Relaxed structures from a DFT study of these cases:
- HfCl4 adsorbed on a full inhibitor layer of bis(dimethylamino)dimethylsilane (bound by SiMe2(NMe2)2 + H* → SiC4H12N* + C2H7N; 2.0 per nm²) on amorphous TiO2 with 4.1 OH per nm²
- the reaction O-H* + HfCl4 → O-HfCl3* + HCl at a full inhibitor layer of bis(dimethylamino)dimethylsilane (bound by SiMe2(NMe2)2 + H* → SiC4H12N* + C2H7N; 2.0 per nm²) on amorphous TiO2 with 4.1 OH per nm²
- the reaction O-[C4H12NSi]* + HfCl4 → O-HfCl3* + [C4H12NSi]Cl* at a full inhibitor layer of bis(dimethylamino)dimethylsilane (bound by SiMe2(NMe2)2 + H* → SiC4H12N* + C2H7N; 2.0 per nm²) on amorphous TiO2 with 4.1 OH per nm²
- HfCl4 adsorbed on a full inhibitor layer of bis(dimethylamino)dimethylsilane (bound by SiMe2(NMe2)2 + H* → SiC4H12N* + C2H7N; 2.0 per nm²), less one molecule per cell, on amorphous TiO2 with 4.1 OH per nm²
- the reaction O-H* + HfCl4 → O-HfCl3* + HCl at a full inhibitor layer of bis(dimethylamino)dimethylsilane (bound by SiMe2(NMe2)2 + H* → SiC4H12N* + C2H7N; 2.0 per nm²), less one molecule per cell, on amorphous TiO2 with 4.1 OH per nm²
- the reaction O-[C4H12NSi]* + HfCl4 → O-HfCl3* + [C4H12NSi]Cl* at a full inhibitor layer of bis(dimethylamino)dimethylsilane (bound by SiMe2(NMe2)2 + H* → SiC4H12N* + C2H7N; 2.0 per nm²), less one molecule per cell, on amorphous TiO2 with 4.1 OH per nm²

They can include metastable forms and reference structures, such as a clean host or a free molecule. Learned potentials proposed many of the starting structures, and made any amorphous part.

A slab (C12Cl4H39HfN3O75Si3Ti36), relaxed in r2SCAN+rVV10 with the first 47 atoms held:
173
Lattice="13 0 0 -6.5 11.2583 0 0 0 30" pbc="T T F"
O 7.145 3.862 6
O -3.152 5.491 6.403
O 4.19 3.112 6.476
O 3.922 0.177 6.751
Ti 8.773 4.061 6.781
O -2.293 8.465 6.923
O 9.6 2.466 7.042
Ti 5.65 3.967 7.07
Ti -2.344 6.75 7.475
Ti 3.905 1.723 7.724
O 5.365 5.664 7.66
Ti -2.189 10.043 7.885
O -0.652 6.258 7.987
Ti 9.406 1.253 8.396
O 8.118 4.448 8.43
O 4.618 8.38 8.356
O 4.009 11.092 8.418
O 5.609 2.754 8.466
O 7.615 0.843 8.588
O 2.293 1.978 8.579
O -0.467 9.516 8.633
O -3.709 9.711 8.83
Ti 5.281 6.845 9.042
O 4.681 0.531 9.054
O -3.212 6.684 9.059
O 7.301 7.459 9.077
O 1.489 4.777 9.332
O 6.505 10.214 9.357
Ti 4.756 9.804 9.48
Ti 6.247 1.338 9.596
Ti 8.244 5.801 9.605
Ti 0.101 5.889 9.558
Ti -5.105 9.102 9.731
O 9.809 2.031 9.945
O 3.756 6.204 9.909
Ti 1.299 1.832 10.098
Ti 0.307 9.35 10.187
O 2.165 9.78 10.227
O -0.526 1.768 10.281
O 6.402 5.481 10.282
O 0.693 7.411 10.531
Ti 2.87 4.807 10.566
O -1.097 5.112 10.661
O 4.293 3.589 10.766
O 5.373 8.192 10.752
O -0.17 11.157 10.923
O 1.778 0.325 10.963
O 6.783 2.577 11.055
Ti 10.986 1.413 11.201
O 8.893 5.027 11.151
O 1.807 3.092 11.329
O -1.341 8.973 11.339
O 4.39 10.717 11.263
Ti 5.809 4.26 11.442
O -4.462 8.78 11.433
Ti -2.451 4.934 11.818
Ti 2.677 10.128 11.946
O 8.807 0.708 12.148
O 1.969 5.522 12.11
O 10.679 3.045 12.16
Ti 1.529 7.31 12.295
Ti -2.895 8.574 12.256
O 4.701 5.613 12.369
O -2.462 6.777 12.445
Ti 5.093 7.538 12.38
O 3.139 8.139 12.364
O 0.959 9.323 12.429
Ti 7.455 1.809 12.641
Ti 2.177 0.056 12.73
Ti -0.722 10.363 12.708
O -2.68 10.517 12.787
O 6.823 7.02 12.946
O 11.919 1.182 13.116
Ti 1.916 3.39 13.2
O 6.336 3.885 13.303
O 6.305 0.723 13.464
O 2.263 1.638 13.524
O 5.482 9.007 13.513
O -2.088 4.809 13.746
O -5.555 10.372 13.672
Ti -1.426 3.007 13.863
O 0.311 3.625 13.949
H 0.205 5.976 13.947
O 0.507 6.898 13.886
O -3.756 8.22 13.975
Ti 7.322 8.372 14.006
O 8.353 2.535 14.124
Ti 5.44 10.852 14.06
O 3.254 4.039 14.249
Ti 4.777 4.975 14.186
O -0.907 9.314 14.225
O 3.528 10.587 14.165
Ti -2.923 6.473 14.335
O 4.341 6.69 14.682
O 8.554 5.615 14.886
Ti 7.492 4.187 14.993
H 7.07 0.339 15.158
O 10.775 2.554 15.38
Ti -0.17 8.166 15.409
O 1.559 8.835 15.39
O -1.742 7.043 15.476
O 5.929 4.783 15.642
O 12.416 0.025 15.732
O 6.82 7.899 15.663
Ti 9.064 1.928 15.778
Ti 2.843 10.014 15.821
O 7.723 0.298 15.888
H 2.208 1.434 15.852
H 0.306 4.696 16.077
H -3.815 10.285 16.059
Ti 5.124 7.443 16.175
Cl 4.86 0.836 16.321
H 0.934 2.531 16.374
H 2.276 6.047 16.363
O 4.218 8.996 16.376
O 8.237 3.308 16.481
H 10.931 0.539 16.606
H -4.119 8.641 16.635
O 9.963 0.494 16.708
C 1.525 1.66 16.668
H -1.243 5.184 16.786
C -0.167 5.186 16.93
C -4.041 9.688 16.943
Si 0.396 0.266 17.111
N 0.353 6.558 17.055
O -0.51 8.994 17.205
C 1.811 6.473 17.258
H 2.237 7.454 17.446
H 2.13 1.928 17.537
H -2.87 6.963 17.645
H -3.193 9.777 17.629
N -5.27 10.124 17.577
H 4.965 3.464 17.684
O 4.981 6.56 17.716
H 0.076 4.599 17.826
Hf -0.075 11.061 17.775
H 7.499 5.96 17.865
H 3.296 3.967 17.959
H 2.041 5.825 18.108
Si -0.522 7.623 18.203
H 11.818 1.763 18.295
H 7.219 8.218 18.315
C 4.284 3.894 18.42
Cl 2.063 9.912 18.351
C 12.285 0.798 18.51
C -2.242 7.046 18.528
H 8.22 4.596 18.728
C 7.329 9.251 18.662
H 11.488 0.101 18.771
Cl 7.298 1.707 18.864
C 7.722 5.566 18.859
Si 4.934 5.53 19.02
H -2.215 6.075 19.03
H 6.379 9.564 19.094
H -2.711 7.753 19.218
H 4.216 3.184 19.251
H 8.428 6.25 19.341
H -0.08 0.932 19.39
H -4.917 9.249 19.462
Cl -1.531 10.64 19.602
N 6.521 5.457 19.655
C 0.346 7.649 19.838
H 1.425 7.744 19.789
H 3.705 7.356 20.115
H 2.816 5.841 20.323
C 3.812 6.285 20.311
H 0.105 6.691 20.314
H -0.043 8.438 20.482
H 7.307 3.925 20.878
C 6.787 4.888 20.962
H 4.228 6.186 21.315
H 5.862 4.711 21.512
H 7.414 5.558 21.565

A slab (C12Cl4H39HfN3O75Si3Ti36), relaxed in r2SCAN+rVV10 with the first 47 atoms held:
173
Lattice="13 0 0 -6.5 11.2583 0 0 0 30" pbc="T T F"
O 7.145 3.862 6
O -3.152 5.491 6.403
O 4.19 3.112 6.476
O 3.922 0.177 6.751
Ti 8.773 4.061 6.781
O -2.293 8.465 6.923
O 9.6 2.466 7.042
Ti 5.65 3.967 7.07
Ti -2.344 6.75 7.475
Ti 3.905 1.723 7.724
O 5.365 5.664 7.66
Ti -2.189 10.043 7.885
O -0.652 6.258 7.987
Ti 9.406 1.253 8.396
O 8.118 4.448 8.43
O 4.618 8.38 8.356
O 4.009 11.092 8.418
O 5.609 2.754 8.466
O 7.615 0.843 8.588
O 2.293 1.978 8.579
O -0.467 9.516 8.633
O -3.709 9.711 8.83
Ti 5.281 6.845 9.042
O 4.681 0.531 9.054
O -3.212 6.684 9.059
O 7.301 7.459 9.077
O 1.489 4.777 9.332
O 6.505 10.214 9.357
Ti 4.756 9.804 9.48
Ti 6.247 1.338 9.596
Ti 8.244 5.801 9.605
Ti 0.101 5.889 9.558
Ti -5.105 9.102 9.731
O 9.809 2.031 9.945
O 3.756 6.204 9.909
Ti 1.299 1.832 10.098
Ti 0.307 9.35 10.187
O 2.165 9.78 10.227
O -0.526 1.768 10.281
O 6.402 5.481 10.282
O 0.693 7.411 10.531
Ti 2.87 4.807 10.566
O -1.097 5.112 10.661
O 4.293 3.589 10.766
O 5.373 8.192 10.752
O -0.17 11.157 10.923
O 1.778 0.325 10.963
O 6.786 2.577 11.054
Ti 10.984 1.42 11.202
O 8.891 5.032 11.153
O 1.814 3.079 11.345
O -1.349 8.977 11.331
O 4.395 10.714 11.287
Ti 5.816 4.252 11.44
O -4.434 8.753 11.416
Ti -2.454 4.943 11.821
Ti 2.654 10.151 11.944
O 8.79 0.723 12.138
O 10.678 3.053 12.15
O 1.977 5.528 12.104
Ti 1.535 7.311 12.29
Ti -2.883 8.58 12.272
O 4.72 5.597 12.387
Ti 5.081 7.515 12.368
O 3.139 8.14 12.365
O 0.955 9.329 12.425
O -2.467 6.782 12.462
Ti 2.166 0.067 12.729
Ti 7.452 1.846 12.671
Ti -0.73 10.384 12.693
O -2.687 10.54 12.779
O 6.821 7.027 12.949
O 11.926 1.189 13.09
Ti 1.912 3.369 13.214
O 6.362 3.86 13.3
O 6.289 0.742 13.46
O 5.431 8.978 13.533
O 2.179 1.619 13.603
O -5.58 10.332 13.575
O -2.121 4.803 13.752
Ti -1.422 3.02 13.856
O 0.534 6.894 13.896
O 0.31 3.668 13.952
H 0.234 5.97 13.956
O -3.774 8.23 13.999
Ti 7.316 8.375 14.003
Ti 5.376 10.828 13.972
O 8.376 2.52 14.149
O 3.279 3.999 14.238
Ti 4.812 4.924 14.206
O -0.933 9.299 14.183
O 3.49 10.637 14.165
Ti -2.946 6.472 14.351
O 4.351 6.643 14.703
O 8.54 5.603 14.933
H 6.98 0.389 15.122
Ti 7.537 4.133 15.054
O 10.841 2.54 15.383
Ti -0.153 8.183 15.373
O 1.527 8.889 15.423
O -1.749 7.043 15.462
O 5.974 11.185 15.63
O 5.928 4.673 15.671
O 6.811 7.956 15.687
Ti 9.138 1.863 15.821
O 7.586 0.329 15.89
Ti 2.828 10.107 15.867
H 0.341 4.739 16.106
Ti 5.093 7.503 16.14
H 1.95 1.88 16.15
Cl 4.633 0.796 16.29
O 4.197 9.057 16.38
H 0.413 2.663 16.532
O 8.305 3.269 16.526
H 2.249 6.112 16.466
H -4.184 10.118 16.596
O 9.871 0.478 16.738
H -1.258 5.196 16.713
C 1.128 1.915 16.869
C -0.194 5.225 16.925
Si 0.367 0.244 16.951
N 0.291 6.602 17.07
O -0.579 9.03 17.16
C 1.74 6.535 17.338
C -4.912 10.205 17.409
H -3.057 7.459 17.545
H 2.149 7.521 17.54
H 11.131 0.252 17.649
H 7.661 9.218 17.576
O 4.921 6.701 17.721
Hf -0.194 11.077 17.686
H 1.553 2.225 17.827
H 0.009 4.651 17.84
H 5.055 3.67 17.992
H 8.029 5.874 18.082
N 12.014 0.285 18.247
H 1.944 5.888 18.198
Si -0.662 7.672 18.157
H -1.198 2.383 18.297
H -4.343 10.515 18.291
C -2.425 7.16 18.379
Cl 1.945 9.928 18.402
H 3.434 4.136 18.482
H 7.242 4.332 18.453
H -2.521 6.08 18.51
H 5.439 9.459 18.59
C 4.48 4.125 18.8
Cl 7.134 1.671 18.904
C 7.653 5.235 18.896
C 11.884 1.558 19.002
Si 5.036 5.859 19.153
C 5.487 10.378 19.17
H -2.804 7.633 19.288
H 8.511 4.937 19.512
Cl -1.729 10.611 19.481
H 10.978 1.513 19.606
H -0.247 1.705 19.643
H 7.573 7.832 19.622
H 4.567 3.482 19.678
N 6.658 5.911 19.71
C 0.131 7.661 19.833
H 1.21 7.776 19.831
H 4.596 10.445 19.793
H 6.383 10.379 19.79
H 2.913 6.39 20.294
H -0.117 6.685 20.268
C 7.19 7.096 20.349
H 3.962 7.8 20.3
C 3.95 6.713 20.406
H -0.298 8.425 20.482
H 8.027 6.831 21.005
H 6.429 7.583 20.961
H 4.259 6.462 21.423

A slab (C12H39N3O75Si3Ti36), relaxed in r2SCAN+rVV10 with the first 47 atoms held:
168
Lattice="13 0 0 -6.5 11.2583 0 0 0 30" pbc="T T F"
O 7.145 3.862 6
O -3.152 5.491 6.403
O 4.19 3.112 6.476
O 3.922 0.177 6.751
Ti 8.773 4.061 6.781
O -2.293 8.465 6.923
O 9.6 2.466 7.042
Ti 5.65 3.967 7.07
Ti -2.344 6.75 7.475
Ti 3.905 1.723 7.724
O 5.365 5.664 7.66
Ti -2.189 10.043 7.885
O -0.652 6.258 7.987
Ti 9.406 1.253 8.396
O 8.118 4.448 8.43
O 4.618 8.38 8.356
O 4.009 11.092 8.418
O 5.609 2.754 8.466
O 7.615 0.843 8.588
O 2.293 1.978 8.579
O -0.467 9.516 8.633
O -3.709 9.711 8.83
Ti 5.281 6.845 9.042
O 4.681 0.531 9.054
O -3.212 6.684 9.059
O 7.301 7.459 9.077
O 1.489 4.777 9.332
O 6.505 10.214 9.357
Ti 4.756 9.804 9.48
Ti 6.247 1.338 9.596
Ti 8.244 5.801 9.605
Ti 0.101 5.889 9.558
Ti -5.105 9.102 9.731
O 9.809 2.031 9.945
O 3.756 6.204 9.909
Ti 1.299 1.832 10.098
Ti 0.307 9.35 10.187
O 2.165 9.78 10.227
O -0.526 1.768 10.281
O 6.402 5.481 10.282
O 0.693 7.411 10.531
Ti 2.87 4.807 10.566
O -1.097 5.112 10.661
O 4.293 3.589 10.766
O 5.373 8.192 10.752
O -0.17 11.157 10.923
O 1.778 0.325 10.963
O 6.783 2.576 11.062
Ti 10.989 1.421 11.197
O 8.898 5.03 11.153
O 1.805 3.088 11.332
O -1.366 8.975 11.316
O 4.391 10.725 11.267
Ti 5.808 4.258 11.441
O -4.411 8.735 11.416
Ti -2.457 4.944 11.83
Ti 2.671 10.135 11.951
O 10.695 3.05 12.149
O 1.958 5.51 12.111
O 8.767 0.713 12.155
Ti 1.506 7.306 12.31
Ti -2.869 8.574 12.304
O 4.694 5.6 12.372
Ti 5.078 7.518 12.37
O 3.127 8.122 12.367
O 0.947 9.335 12.428
O -2.462 6.766 12.504
Ti 2.163 0.1 12.727
Ti 7.436 1.83 12.665
Ti -0.741 10.375 12.675
O -2.703 10.57 12.753
O 6.812 7.005 12.979
O 11.93 1.198 13.101
Ti 1.856 3.435 13.196
O 6.331 3.878 13.304
O 6.24 0.749 13.462
O 5.456 8.974 13.514
O 2.138 1.674 13.565
O -5.587 10.35 13.575
O -2.223 4.754 13.785
Ti -1.465 3.003 13.88
H 0.216 5.943 13.947
O 0.483 6.875 13.875
O 0.25 3.697 13.955
O -3.787 8.212 14.028
Ti 7.306 8.372 14.017
O 3.525 10.534 14.017
Ti 5.464 10.831 13.97
O 8.374 2.587 14.117
O -1.052 9.22 14.092
O 3.222 4.036 14.245
Ti 4.765 4.946 14.191
Ti -2.987 6.442 14.385
O 4.36 6.672 14.69
H 7.085 0.337 14.982
Ti 7.47 4.138 15.042
O 8.483 5.603 14.995
O 1.474 8.843 15.324
O 10.779 2.427 15.393
Ti -0.307 8.198 15.415
H -2.866 10.514 15.415
O -1.772 6.935 15.517
O 7.857 0.317 15.578
Ti 2.731 10.048 15.602
H 2.95 0.874 15.678
O 5.858 4.632 15.659
O 6.759 8.02 15.702
O 5.927 11.149 15.664
Ti 9.048 1.858 15.775
H 1.235 2.359 16.098
Ti 5.048 7.553 16.144
H 2.149 5.825 16.234
C -3.304 11.188 16.161
H -0.04 4.806 16.376
O 4.025 9.014 16.41
O 8.162 3.177 16.531
O 9.8 0.343 16.839
H -3.693 8.626 16.806
N -4.478 10.586 16.773
Si 0.523 0.125 16.93
H 3.973 0.12 16.914
H 10.762 0.31 16.933
C 0.775 1.963 17.006
O -0.684 9.029 17.011
H -0.189 2.463 17.128
C 1.91 6.429 17.116
H 2.463 7.36 17.055
N 0.469 6.691 17.163
C -0.233 5.404 17.27
H -1.306 5.546 17.358
H 3.576 3.995 17.531
C -4.142 9.365 17.481
O 5.046 6.591 17.656
H 7.625 6.687 17.746
H 1.418 2.229 17.849
H 5.078 3.11 17.75
H -5.026 8.916 17.93
H 8.806 5.407 18.009
H 2.241 5.882 18.006
H 0.132 4.839 18.137
C 4.381 3.791 18.241
Si -0.101 8.039 18.188
H -3.408 9.571 18.272
H 5.747 9.75 18.339
C 7.989 5.971 18.481
H 2.121 9.152 18.456
C 6.15 10.757 18.456
H 11.814 0.147 18.735
Si 5.253 5.37 18.745
H -2.328 7.151 18.767
N 6.936 5.071 18.882
H 3.939 3.282 19.102
C 1.305 8.827 19.106
H 8.13 3.365 19.154
H 8.417 6.527 19.332
C -1.454 7.487 19.327
H -6.156 10.752 19.3
H 0.941 9.707 19.642
C 7.396 3.972 19.699
H 1.733 8.141 19.843
H 6.565 3.316 19.97
H -1.132 6.673 19.98
H -1.768 8.319 19.963
C 4.495 5.991 20.339
H 3.407 6.072 20.26
H 7.866 4.317 20.633
H 4.886 6.977 20.6
H 4.713 5.313 21.169

A slab (C12H39N3O75Si3Ti36), relaxed in r2SCAN+rVV10 with the first 47 atoms held:
168
Lattice="13 0 0 -6.5 11.2583 0 0 0 30" pbc="T T F"
O 7.145 3.862 6
O -3.152 5.491 6.403
O 4.19 3.112 6.476
O 3.922 0.177 6.751
Ti 8.773 4.061 6.781
O -2.293 8.465 6.923
O 9.6 2.466 7.042
Ti 5.65 3.967 7.07
Ti -2.344 6.75 7.475
Ti 3.905 1.723 7.724
O 5.365 5.664 7.66
Ti -2.189 10.043 7.885
O -0.652 6.258 7.987
Ti 9.406 1.253 8.396
O 8.118 4.448 8.43
O 4.618 8.38 8.356
O 4.009 11.092 8.418
O 5.609 2.754 8.466
O 7.615 0.843 8.588
O 2.293 1.978 8.579
O -0.467 9.516 8.633
O -3.709 9.711 8.83
Ti 5.281 6.845 9.042
O 4.681 0.531 9.054
O -3.212 6.684 9.059
O 7.301 7.459 9.077
O 1.489 4.777 9.332
O 6.505 10.214 9.357
Ti 4.756 9.804 9.48
Ti 6.247 1.338 9.596
Ti 8.244 5.801 9.605
Ti 0.101 5.889 9.558
Ti -5.105 9.102 9.731
O 9.809 2.031 9.945
O 3.756 6.204 9.909
Ti 1.299 1.832 10.098
Ti 0.307 9.35 10.187
O 2.165 9.78 10.227
O -0.526 1.768 10.281
O 6.402 5.481 10.282
O 0.693 7.411 10.531
Ti 2.87 4.807 10.566
O -1.097 5.112 10.661
O 4.293 3.589 10.766
O 5.373 8.192 10.752
O -0.17 11.157 10.923
O 1.778 0.325 10.963
O 6.779 2.578 11.063
Ti 10.989 1.42 11.197
O 8.898 5.027 11.151
O 1.806 3.087 11.331
O -1.367 8.974 11.311
O 4.391 10.724 11.268
Ti 5.806 4.263 11.447
O -4.405 8.738 11.415
Ti -2.458 4.945 11.831
Ti 2.671 10.136 11.952
O 10.696 3.05 12.147
O 1.958 5.511 12.108
O 8.764 0.713 12.151
Ti 1.505 7.304 12.307
Ti -2.864 8.572 12.306
O 4.696 5.598 12.387
Ti 5.081 7.514 12.369
O 3.127 8.12 12.371
O 0.946 9.336 12.426
O -2.468 6.762 12.507
Ti 2.162 0.096 12.725
Ti 7.433 1.833 12.666
Ti -0.739 10.377 12.672
O -2.701 10.572 12.75
O 6.815 7.006 12.975
O 11.929 1.197 13.098
Ti 1.854 3.428 13.194
O 6.34 3.879 13.307
O 6.238 0.749 13.461
O 5.449 8.968 13.518
O 2.132 1.668 13.567
O -5.592 10.346 13.567
O -2.237 4.749 13.789
Ti -1.468 3.002 13.878
O 0.244 3.701 13.945
H 0.201 5.93 13.927
O 0.462 6.864 13.858
O -3.792 8.212 14.027
Ti 7.303 8.373 14.016
O 3.522 10.537 14.012
Ti 5.46 10.828 13.966
O 8.375 2.578 14.12
O -1.057 9.215 14.088
O 3.22 4.03 14.237
Ti 4.77 4.933 14.213
Ti -3.005 6.438 14.388
O 4.381 6.645 14.739
H 7.083 0.33 14.982
O 8.466 5.601 15.008
Ti 7.466 4.122 15.054
O 1.48 8.826 15.289
O 10.787 2.415 15.392
Ti -0.305 8.18 15.397
H -2.89 10.437 15.397
O -1.793 6.942 15.517
O 7.854 0.305 15.578
Ti 2.722 10.037 15.591
H 2.962 0.811 15.661
O 5.848 4.57 15.681
O 6.77 8.034 15.707
O 5.929 11.141 15.658
Ti 9.057 1.843 15.772
H 2.093 5.816 15.972
H 1.261 2.331 16.062
C -3.305 11.122 16.146
Ti 5.069 7.566 16.175
H -0.08 4.752 16.273
O 4.023 9.016 16.402
O 8.183 3.163 16.536
O 9.796 0.33 16.839
H -3.737 8.574 16.822
N -4.484 10.548 16.775
H 3.985 0.041 16.888
Si 0.529 0.112 16.92
H 10.756 0.29 16.945
C 1.917 6.324 16.924
H 2.488 7.247 16.929
C 0.81 1.945 16.978
O -0.617 8.98 17.024
H -0.144 2.458 17.114
N 0.487 6.613 17.078
C -0.235 5.337 17.184
H -1.302 5.494 17.31
C -4.164 9.329 17.493
H 2.28 5.677 17.728
O 5.101 6.698 17.74
H 1.468 2.207 17.811
H 0.15 4.75 18.027
H -5.053 8.903 17.955
H 8.757 5.095 18.062
H 7.942 6.654 18.122
Si -0.028 7.94 18.154
H -3.418 9.529 18.275
H 5.723 9.773 18.34
H 2.228 8.986 18.427
C 6.144 10.774 18.45
H 11.819 0.181 18.721
C 8.144 5.746 18.695
H -2.27 7.107 18.722
H 7.692 3.143 18.954
H 3.888 4.097 18.988
N 6.906 5.081 19.05
C 1.414 8.657 19.077
Si 5.469 5.999 19.19
C -1.384 7.392 19.292
H -6.168 10.762 19.298
C 7.114 3.774 19.637
H 8.74 6.019 19.581
C 4.071 4.889 19.718
H 1.084 9.521 19.659
H 6.162 3.277 19.821
H 3.154 5.474 19.819
H 1.831 7.925 19.775
H -1.089 6.545 19.915
H -1.668 8.214 19.954
H 6.542 8.027 20.126
C 5.664 7.426 20.379
H 4.797 8.092 20.362
H 7.66 3.829 20.592
H 4.268 4.424 20.686
H 5.798 7.067 21.402

A slab (C12Cl3H38HfN3O75Si3Ti36), relaxed in r2SCAN+rVV10 with the first 47 atoms held:
171
Lattice="13 0 0 -6.5 11.2583 0 0 0 30" pbc="T T F"
O 7.145 3.862 6
O -3.152 5.491 6.403
O 4.19 3.112 6.476
O 3.922 0.177 6.751
Ti 8.773 4.061 6.781
O -2.293 8.465 6.923
O 9.6 2.466 7.042
Ti 5.65 3.967 7.07
Ti -2.344 6.75 7.475
Ti 3.905 1.723 7.724
O 5.365 5.664 7.66
Ti -2.189 10.043 7.885
O -0.652 6.258 7.987
Ti 9.406 1.253 8.396
O 8.118 4.448 8.43
O 4.618 8.38 8.356
O 4.009 11.092 8.418
O 5.609 2.754 8.466
O 7.615 0.843 8.588
O 2.293 1.978 8.579
O -0.467 9.516 8.633
O -3.709 9.711 8.83
Ti 5.281 6.845 9.042
O 4.681 0.531 9.054
O -3.212 6.684 9.059
O 7.301 7.459 9.077
O 1.489 4.777 9.332
O 6.505 10.214 9.357
Ti 4.756 9.804 9.48
Ti 6.247 1.338 9.596
Ti 8.244 5.801 9.605
Ti 0.101 5.889 9.558
Ti -5.105 9.102 9.731
O 9.809 2.031 9.945
O 3.756 6.204 9.909
Ti 1.299 1.832 10.098
Ti 0.307 9.35 10.187
O 2.165 9.78 10.227
O -0.526 1.768 10.281
O 6.402 5.481 10.282
O 0.693 7.411 10.531
Ti 2.87 4.807 10.566
O -1.097 5.112 10.661
O 4.293 3.589 10.766
O 5.373 8.192 10.752
O -0.17 11.157 10.923
O 1.778 0.325 10.963
O 6.765 2.559 11.135
Ti 10.987 1.422 11.19
O 8.873 5.022 11.154
O 1.822 3.087 11.321
O -1.383 8.983 11.267
O 4.392 10.726 11.269
Ti 5.813 4.242 11.446
O -4.367 8.791 11.417
Ti -2.474 4.956 11.812
Ti 2.647 10.173 11.957
O 10.68 3.061 12.118
O 1.953 5.509 12.103
O 8.767 0.762 12.175
Ti 1.499 7.299 12.306
Ti 5.051 7.504 12.348
O 3.115 8.106 12.344
Ti -2.812 8.6 12.333
O 4.673 5.578 12.39
O 0.936 9.346 12.43
O -2.485 6.766 12.492
Ti 2.139 0.061 12.719
Ti -0.723 10.418 12.664
O -2.685 10.642 12.732
Ti 7.461 1.867 12.792
O 6.778 6.955 13.002
O 11.907 1.219 13.074
Ti 1.839 3.404 13.181
O 6.32 3.868 13.367
O 6.298 0.722 13.504
O 2.041 1.643 13.549
O 5.426 8.921 13.503
O -5.632 10.309 13.553
Ti -1.464 3.025 13.831
O -2.298 4.729 13.763
O 0.22 3.747 13.886
O 0.52 6.889 13.904
O -1.206 9.094 13.931
O 3.495 10.454 13.879
Ti 5.441 10.806 13.867
H 0.268 5.954 13.992
O -3.86 8.176 14.035
Ti 7.246 8.322 14.047
O 3.195 3.979 14.248
Ti 4.675 4.985 14.208
O 8.348 2.564 14.332
Ti -3.056 6.427 14.356
O 4.181 6.655 14.749
Ti 7.343 4.169 15.065
O 8.462 5.538 15.051
O 1.3 9.035 15.29
O 10.884 2.447 15.409
O -1.807 6.875 15.448
Ti -0.413 8.225 15.351
H -2.976 10.817 15.44
Ti 2.791 9.935 15.492
O 5.772 11.119 15.57
O 5.79 4.824 15.694
O 6.673 7.926 15.728
H 2.741 1.116 15.777
Ti 9.231 2.032 16.003
H 0.855 2.448 16.072
C 3.015 0.156 16.209
H 0.568 4.888 16.222
Ti 4.997 7.428 16.232
O 8.908 0.315 16.254
O 4.009 8.942 16.392
H 2.296 6.521 16.52
O 7.855 3.233 16.695
H -3.708 8.822 16.69
N -4.649 10.706 16.722
H -1.067 5.18 16.834
Si 0.306 0.16 16.876
O -0.993 8.993 16.911
H 3.746 0.331 17.009
C 0.511 2 17.006
C -0.011 5.345 17.029
N 0.298 6.777 17.109
H -0.431 2.482 17.269
C 1.731 6.921 17.369
C -4.256 9.475 17.378
H 2.001 7.963 17.503
H -5.121 8.931 17.741
H 1.253 2.229 17.776
H -2.912 6.603 17.767
O 9.692 2.307 17.944
O 4.924 6.735 17.897
H 0.266 4.837 17.96
Si -0.77 7.847 18.076
H -3.588 9.69 18.224
H 2.016 6.369 18.267
H 5.883 9.636 18.344
C 5.901 10.726 18.341
H 4.852 11.037 18.337
H 10.2 1.62 18.388
Cl 5.417 2.907 18.598
C -2.3 6.945 18.601
Hf 7.763 2.796 18.696
H 7.325 7.315 18.875
H 3.192 4.726 19.096
H 3.305 8.873 19.073
H -2.036 6.073 19.207
H -2.913 7.594 19.229
H 0.961 9.144 19.308
H 6.361 11.057 19.276
Si 4.569 6.741 19.516
C 0.087 8.545 19.558
Cl 7.878 0.701 19.768
C 7.173 7.418 19.95
C 3.762 8.385 19.935
C 3.476 5.297 19.981
H -0.603 9.195 20.102
Cl 8.508 4.372 20.219
H 0.398 7.749 20.241
H 7.041 8.487 20.189
H 4.51 9.079 20.33
N 6.061 6.592 20.373
H 8.091 7.086 20.442
H 2.566 5.617 20.494
H 4.013 4.605 20.631
H 2.992 8.27 20.701
C 5.988 6.495 21.821
H 5.139 5.882 22.126
H 6.896 6.025 22.211
H 5.886 7.478 22.309
